Relaxed structures from a DFT study of NiI2 adsorbed on Al/Ni-terminated NiAl(110)

They can include metastable forms and reference structures, such as a clean host or a free molecule. Learned potentials proposed many of the starting structures, and made any amorphous part.

A slab (Al32I2Ni33), relaxed in rev-vdW-DF2 with the first 32 atoms held:
67
Lattice="9.9787 0 0 -3.3262 9.408 0 0 0 22.5" pbc="T T F"
Ni 0 0 6
Al 2.495 0 6
Ni 4.989 0 6
Al 7.484 0 6
Al -0.832 2.352 6
Ni 1.663 2.352 6
Al 4.158 2.352 6
Ni 6.652 2.352 6
Ni -1.663 4.704 6
Al 0.832 4.704 6
Ni 3.326 4.704 6
Al 5.821 4.704 6
Al -2.495 7.056 6
Ni 0 7.056 6
Al 2.495 7.056 6
Ni 4.989 7.056 6
Al 0.832 1.176 8.037
Ni 3.326 1.176 8.037
Al 5.821 1.176 8.037
Ni 8.316 1.176 8.037
Ni 0 3.528 8.037
Al 2.495 3.528 8.037
Ni 4.989 3.528 8.037
Al 7.484 3.528 8.037
Al -0.832 5.88 8.037
Ni 1.663 5.88 8.037
Al 4.158 5.88 8.037
Ni 6.653 5.88 8.037
Ni -1.663 8.232 8.037
Al 0.832 8.232 8.037
Ni 3.326 8.232 8.037
Al 5.821 8.232 8.037
Ni 0 0 10.017
Al -0.81 2.362 10.027
Ni 6.673 2.381 10.026
Ni -1.663 4.704 10.031
Al 0.83 4.68 10.027
Ni 3.326 4.704 10.017
Al 5.823 4.728 10.027
Ni -0.02 7.027 10.026
Al 7.462 7.046 10.027
Al 2.506 0.001 10.091
Ni 4.989 0 10.058
Ni 1.698 2.327 10.093
Al 4.16 2.341 10.091
Al 2.492 7.068 10.091
Ni 4.955 7.08 10.092
Al 4.146 9.407 10.091
Ni 8.383 1.252 11.952
Ni 0.019 3.515 11.974
Ni 5.039 3.617 11.952
Ni 1.613 5.791 11.951
Ni 6.634 5.893 11.974
Ni -1.73 8.155 11.951
Al 0.829 1.151 12.149
Ni 3.355 1.156 12.136
Al 5.891 1.276 12.08
Al 2.518 3.539 12.148
Al 4.135 5.87 12.149
Al 0.761 8.132 12.08
Ni 3.297 8.253 12.138
Al 5.823 8.257 12.148
Al 7.509 3.563 12.198
Al -0.856 5.845 12.198
Ni 4.986 0.001 13.81
I 3.111 1.321 14.765
I 3.529 8.087 14.768

A slab (Al32I2Ni33), relaxed in rev-vdW-DF2 with the first 32 atoms held:
67
Lattice="9.9787 0 0 -3.3262 9.408 0 0 0 22.5" pbc="T T F"
Ni 0 0 6
Al 2.495 0 6
Ni 4.989 0 6
Al 7.484 0 6
Al -0.832 2.352 6
Ni 1.663 2.352 6
Al 4.158 2.352 6
Ni 6.652 2.352 6
Ni -1.663 4.704 6
Al 0.832 4.704 6
Ni 3.326 4.704 6
Al 5.821 4.704 6
Al -2.495 7.056 6
Ni 0 7.056 6
Al 2.495 7.056 6
Ni 4.989 7.056 6
Al 0.832 1.176 8.037
Ni 3.326 1.176 8.037
Al 5.821 1.176 8.037
Ni 8.316 1.176 8.037
Ni 0 3.528 8.037
Al 2.495 3.528 8.037
Ni 4.989 3.528 8.037
Al 7.484 3.528 8.037
Al -0.832 5.88 8.037
Ni 1.663 5.88 8.037
Al 4.158 5.88 8.037
Ni 6.653 5.88 8.037
Ni -1.663 8.232 8.037
Al 0.832 8.232 8.037
Ni 3.326 8.232 8.037
Al 5.821 8.232 8.037
Ni 1.663 2.352 10.025
Ni 6.652 2.352 10.041
Ni -1.655 4.727 10.045
Al 0.849 4.711 10.033
Ni 0 7.056 10.025
Al -0.849 9.401 10.032
Ni 1.656 9.385 10.045
Al 7.474 -0.001 10.066
Ni 9.952 0.013 10.059
Al -0.827 2.344 10.072
Al 4.153 2.36 10.073
Ni 3.352 4.691 10.059
Al 5.832 4.705 10.067
Al -2.494 7.054 10.066
Al 2.494 7.058 10.066
Ni 4.989 7.056 10.067
Ni 3.256 1.128 11.964
Al 5.693 1.164 12.047
Al 7.612 3.54 12.046
Ni 0.07 3.575 11.964
Ni 1.652 5.859 11.985
Ni 6.654 5.9 12.043
Ni 3.325 8.212 12.042
Ni -1.651 8.253 11.985
Ni 8.303 1.159 12.053
Ni 5.003 3.545 12.053
Al 4.102 5.895 12.1
Al 5.877 8.217 12.1
Al 0.826 1.196 12.162
Al 2.5 3.508 12.164
Al -0.806 5.908 12.165
Al 0.807 8.204 12.166
Ni 6.655 2.352 13.792
I 7.386 0.055 14.456
I 5.925 4.648 14.457

A slab (Al32I2Ni33), relaxed in rev-vdW-DF2 with the first 32 atoms held:
67
Lattice="9.9787 0 0 -3.3262 9.408 0 0 0 22.5" pbc="T T F"
Ni 0 0 6
Al 2.495 0 6
Ni 4.989 0 6
Al 7.484 0 6
Al -0.832 2.352 6
Ni 1.663 2.352 6
Al 4.158 2.352 6
Ni 6.652 2.352 6
Ni -1.663 4.704 6
Al 0.832 4.704 6
Ni 3.326 4.704 6
Al 5.821 4.704 6
Al -2.495 7.056 6
Ni 0 7.056 6
Al 2.495 7.056 6
Ni 4.989 7.056 6
Al 0.832 1.176 8.037
Ni 3.326 1.176 8.037
Al 5.821 1.176 8.037
Ni 8.316 1.176 8.037
Ni 0 3.528 8.037
Al 2.495 3.528 8.037
Ni 4.989 3.528 8.037
Al 7.484 3.528 8.037
Al -0.832 5.88 8.037
Ni 1.663 5.88 8.037
Al 4.158 5.88 8.037
Ni 6.653 5.88 8.037
Ni -1.663 8.232 8.037
Al 0.832 8.232 8.037
Ni 3.326 8.232 8.037
Al 5.821 8.232 8.037
Al 2.489 0.011 10.042
Ni 4.983 0.033 10.031
Al 7.479 0.003 10.03
Ni 6.619 2.347 10.031
Al 9.121 2.327 10.03
Al 4.126 2.374 10.037
Al 5.808 4.706 10.042
Al -2.477 7.043 10.032
Al 2.509 7.089 10.03
Ni 5.014 7.07 10.023
Ni 6.648 9.38 10.023
Ni 1.63 2.378 10.089
Ni -1.656 4.684 10.088
Ni 3.291 4.727 10.089
Ni 0.021 7.056 10.089
Al 0.82 4.712 10.162
Ni 8.261 1.118 11.966
Ni 3.3 1.242 11.977
Ni 4.919 3.531 11.977
Ni 6.691 5.889 11.964
Ni -1.658 8.193 11.963
Ni 3.362 8.303 11.966
Al 0.845 1.074 12.119
Ni -0.159 3.301 12.062
Al 7.36 3.523 12.139
Al 4.258 5.902 12.118
Ni 1.824 6.105 12.062
Al 0.794 8.351 12.14
Al 5.781 1.205 12.185
Al 2.414 3.586 12.207
Al -0.797 5.854 12.17
Al 5.84 8.218 12.188
Ni 0.761 4.754 13.742
I -0.734 2.979 14.628
I 1.915 6.767 14.627

A slab (Al32I2Ni33), relaxed in rev-vdW-DF2 with the first 32 atoms held:
67
Lattice="9.9787 0 0 -3.3262 9.408 0 0 0 22.5" pbc="T T F"
Ni 0 0 6
Al 2.495 0 6
Ni 4.989 0 6
Al 7.484 0 6
Al -0.832 2.352 6
Ni 1.663 2.352 6
Al 4.158 2.352 6
Ni 6.652 2.352 6
Ni -1.663 4.704 6
Al 0.832 4.704 6
Ni 3.326 4.704 6
Al 5.821 4.704 6
Al -2.495 7.056 6
Ni 0 7.056 6
Al 2.495 7.056 6
Ni 4.989 7.056 6
Al 0.832 1.176 8.037
Ni 3.326 1.176 8.037
Al 5.821 1.176 8.037
Ni 8.316 1.176 8.037
Ni 0 3.528 8.037
Al 2.495 3.528 8.037
Ni 4.989 3.528 8.037
Al 7.484 3.528 8.037
Al -0.832 5.88 8.037
Ni 1.663 5.88 8.037
Al 4.158 5.88 8.037
Ni 6.653 5.88 8.037
Ni -1.663 8.232 8.037
Al 0.832 8.232 8.037
Ni 3.326 8.232 8.037
Al 5.821 8.232 8.037
Ni 5.006 0.019 10.034
Al 7.504 0.001 10.04
Ni 6.66 2.344 10.029
Ni 1.67 2.361 10.043
Al 4.174 2.366 10.024
Al 5.804 4.69 10.021
Ni 8.304 4.67 10.032
Ni 4.993 7.048 10.018
Ni 0.009 7.056 10.048
Al -0.82 2.341 10.066
Al 0.825 4.702 10.07
Ni 3.292 4.725 10.078
Al -2.488 7.067 10.085
Al 2.494 7.058 10.083
Ni -3.299 9.39 10.073
Al -0.827 9.39 10.087
Ni 3.39 1.238 11.944
Ni 6.58 5.8 11.945
Ni 8.337 1.144 11.983
Ni 0.001 3.48 12.034
Ni 5.001 3.53 11.973
Al -0.947 5.83 12.019
Ni 3.39 8.271 11.978
Al 0.855 1.171 12.122
Al 2.554 3.498 12.122
Ni 1.648 5.886 12.067
Ni -1.624 8.231 12.139
Al 5.826 8.2 12.144
Al 0.925 8.298 12.111
Al 5.859 1.191 12.197
Al 7.469 3.481 12.172
Al 4.159 5.897 12.158
Ni 0.027 6.926 13.788
I 0.953 4.665 14.432
I -1.648 8.434 14.803

A slab (Al32I2Ni33), relaxed in rev-vdW-DF2 with the first 32 atoms held:
67
Lattice="9.9787 0 0 -3.3262 9.408 0 0 0 22.5" pbc="T T F"
Ni 0 0 6
Al 2.495 0 6
Ni 4.989 0 6
Al 7.484 0 6
Al -0.832 2.352 6
Ni 1.663 2.352 6
Al 4.158 2.352 6
Ni 6.652 2.352 6
Ni -1.663 4.704 6
Al 0.832 4.704 6
Ni 3.326 4.704 6
Al 5.821 4.704 6
Al -2.495 7.056 6
Ni 0 7.056 6
Al 2.495 7.056 6
Ni 4.989 7.056 6
Al 0.832 1.176 8.037
Ni 3.326 1.176 8.037
Al 5.821 1.176 8.037
Ni 8.316 1.176 8.037
Ni 0 3.528 8.037
Al 2.495 3.528 8.037
Ni 4.989 3.528 8.037
Al 7.484 3.528 8.037
Al -0.832 5.88 8.037
Ni 1.663 5.88 8.037
Al 4.158 5.88 8.037
Ni 6.653 5.88 8.037
Ni -1.663 8.232 8.037
Al 0.832 8.232 8.037
Ni 3.326 8.232 8.037
Al 5.821 8.232 8.037
Al 2.495 0.01 10.048
Al 4.149 2.349 10.048
Ni 1.659 2.355 10.021
Ni -1.662 4.703 10.015
Al 5.823 4.709 10.033
Ni 4.968 7.071 10.036
Al 7.48 7.052 10.032
Ni 1.677 9.399 10.038
Ni -0.002 0.009 10.063
Al 7.499 0.024 10.057
Ni 6.648 2.339 10.086
Al 9.14 2.345 10.072
Al 0.836 4.713 10.072
Ni 3.317 4.703 10.063
Al 2.477 7.034 10.057
Ni 0.01 7.064 10.086
Ni 3.403 8.177 11.918
Ni 3.31 1.188 11.997
Ni -0.001 3.529 11.971
Ni 4.998 3.548 11.954
Ni 6.663 5.872 11.975
Ni -1.68 8.217 11.953
Ni 8.345 1.181 12.063
Al 7.49 3.558 12.145
Al -0.859 5.864 12.144
Ni 1.669 5.852 12.064
Al 4.204 5.855 12.134
Al 5.86 8.197 12.134
Al 0.856 1.183 12.155
Al 5.769 1.212 12.153
Al 2.496 3.503 12.156
Al 0.78 8.27 12.151
Ni 2.305 8.952 13.889
I 7.587 0.904 14.635
I 1.655 6.659 14.637
